Relaxed surfaces of BePt2Li (Fm-3m)

Miller indices refer to the conventional cell with roughly a = 5.7 Å. A slab's termination, or an adsorbate's site, needn't be the most stable one. Unless it was free, the lattice is the bulk crystal's, which may come from another functional.

A (110) slab (7 Be, 7 Li and 14 Pt atoms), relaxed in r2SCAN:
28
Lattice="4.0354 0 0 0 5.7069 0 0 0 26.3262" pbc="T T F"
Li 0 2.853 6.401
Pt 2.018 1.391 7.202
Pt 2.018 4.316 7.202
Be 0 0 7.268
Pt 0 1.465 9.122
Be 2.018 2.853 9.119
Pt 0 4.241 9.122
Li 2.018 0 9.181
Be 0 0 11.094
Pt 2.018 1.432 11.159
Li 0 2.853 11.166
Pt 2.018 4.275 11.159
Li 2.018 0 13.163
Pt 0 1.419 13.163
Be 2.018 2.853 13.163
Pt 0 4.288 13.163
Be 0 0 15.232
Pt 2.018 1.432 15.167
Li 0 2.853 15.161
Pt 2.018 4.275 15.167
Li 2.018 0 17.146
Pt 0 1.465 17.204
Be 2.018 2.853 17.207
Pt 0 4.241 17.204
Be 0 0 19.058
Pt 2.018 1.391 19.124
Pt 2.018 4.316 19.124
Li 0 2.853 19.925

A (100) slab (5 Be, 5 Li and 10 Pt atoms), relaxed in r2SCAN with the first 8 atoms held:
20
Lattice="4.0354 0 0 0 4.0354 0 0 0 27.0605" pbc="T T F"
Be 0 0 11.39
Li 2.018 2.018 11.39
Pt 2.018 0 12.817
Pt 0 2.018 12.817
Li 0 0 14.244
Be 2.018 2.018 14.244
Pt 2.018 0 15.67
Pt 0 2.018 15.67
Pt 2.018 0 7.185
Pt 0 2.018 7.185
Li 0 0 8.53
Be 2.018 2.018 8.473
Pt 2.018 0 9.992
Pt 0 2.018 9.992
Be 0 0 17.125
Li 2.018 2.018 17.081
Pt 2.018 0 18.592
Pt 0 2.018 18.592
Be 2.018 2.018 19.582
Li 0 0 20.269

A (210) slab (18 Be, 18 Li and 36 Pt atoms), relaxed in r2SCAN:
72
Lattice="5.7069 0 0 0 12.761 0 0 0 25.7049" pbc="T T F"
Li 2.853 12.517 6.97
Pt 1.443 1.898 7.35
Pt 4.264 1.898 7.35
Li 0 6.545 7.299
Be 0 0.116 7.969
Be 2.853 6.156 8.052
Pt 1.405 4.516 8.292
Pt 4.302 4.516 8.292
Li 2.853 8.89 8.311
Pt 1.393 10.983 8.488
Pt 4.314 10.983 8.488
Li 0 2.598 9.128
Be 2.853 2.655 9.081
Be 0 9.075 9.095
Pt 1.398 7.12 9.47
Pt 4.309 7.12 9.47
Pt 1.465 0.671 9.77
Pt 4.242 0.671 9.77
Be 0 5.148 10.155
Li 2.853 5.136 10.205
Li 0 11.506 10.402
Be 2.853 11.495 10.356
Pt 1.464 9.538 10.895
Pt 4.243 9.538 10.895
Pt 1.435 3.214 10.983
Pt 4.272 3.214 10.983
Be 2.853 7.622 11.456
Li 0 7.651 11.496
Be 0 1.284 11.616
Li 2.853 1.315 11.691
Pt 1.417 5.749 12.127
Pt 4.289 5.749 12.127
Pt 1.433 12.131 12.272
Pt 4.274 12.131 12.272
Li 0 3.828 12.852
Be 2.853 3.828 12.852
Be 0 10.209 12.852
Li 2.853 10.209 12.852
Pt 1.433 8.287 13.433
Pt 4.274 8.287 13.433
Pt 1.417 1.907 13.578
Pt 4.289 1.907 13.578
Li 2.853 6.341 14.014
Be 0 6.373 14.089
Li 0 0.005 14.209
Be 2.853 0.034 14.249
Pt 1.435 4.442 14.722
Pt 4.272 4.442 14.722
Pt 1.464 10.88 14.81
Pt 4.243 10.88 14.81
Li 0 8.911 15.303
Be 2.853 8.923 15.349
Li 2.853 2.52 15.5
Be 0 2.509 15.55
Pt 1.465 6.985 15.935
Pt 4.242 6.985 15.935
Pt 1.398 0.537 16.235
Pt 4.309 0.537 16.235
Be 2.853 5.002 16.624
Li 0 5.059 16.577
Be 0 11.343 16.61
Pt 1.393 9.435 17.217
Pt 4.314 9.435 17.217
Pt 1.405 3.14 17.412
Pt 4.302 3.14 17.412
Li 2.853 11.528 17.394
Be 2.853 1.5 17.653
Be 0 7.541 17.736
Li 0 1.112 18.406
Pt 1.443 5.759 18.355
Pt 4.264 5.759 18.355
Li 2.853 7.9 18.735

A (331) slab (16 Be, 16 Li and 32 Pt atoms), relaxed in r2SCAN:
64
Lattice="4.0354 0 0 0 17.5899 0 0 0 24.694" pbc="T T F"
Li 0 2.83 6.854
Pt 2.018 1.253 7.591
Pt 0 10.125 7.594
Li 0 14.546 7.607
Li 2.018 5.857 7.718
Be 0 17.574 7.936
Be 2.018 8.854 7.974
Pt 0 7.424 8.202
Pt 2.018 16.156 8.198
Pt 0 4.641 8.787
Pt 2.018 13.388 8.795
Be 2.018 3.24 9.052
Be 0 12.016 9.108
Pt 0 1.922 9.368
Pt 2.018 10.71 9.399
Li 2.018 0.459 9.804
Li 0 9.275 9.793
Pt 2.018 7.828 10.076
Pt 0 16.624 10.06
Be 0 6.479 10.387
Be 2.018 15.236 10.372
Pt 2.018 5.112 10.672
Pt 0 13.909 10.667
Li 0 3.717 11.049
Li 2.018 12.521 11.049
Pt 2.018 2.334 11.37
Pt 0 11.128 11.386
Be 0 0.902 11.673
Be 2.018 9.692 11.679
Pt 0 8.326 12.037
Pt 2.018 17.118 12.036
Li 0 15.739 12.341
Li 2.018 6.942 12.353
Pt 0 5.563 12.658
Pt 2.018 14.356 12.657
Be 2.018 4.19 13.021
Be 0 12.99 13.015
Pt 0 2.758 13.324
Pt 2.018 11.553 13.308
Li 2.018 1.374 13.645
Li 0 10.161 13.645
Pt 2.018 8.772 14.027
Pt 0 17.57 14.022
Be 0 7.446 14.322
Be 2.018 16.203 14.307
Pt 2.018 6.057 14.634
Pt 0 14.854 14.618
Li 0 4.633 14.89
Li 2.018 13.407 14.901
Pt 2.018 3.169 15.326
Pt 0 11.972 15.295
Be 0 1.852 15.642
Be 2.018 10.666 15.586
Pt 2.018 0.451 15.907
Pt 0 9.294 15.899
Pt 0 6.526 16.496
Pt 2.018 15.257 16.492
Be 0 13.828 16.721
Be 2.018 5.108 16.758
Li 0 16.825 16.976
Pt 0 3.839 17.103
Li 2.018 8.136 17.087
Pt 2.018 12.557 17.1
Li 2.018 2.262 17.84
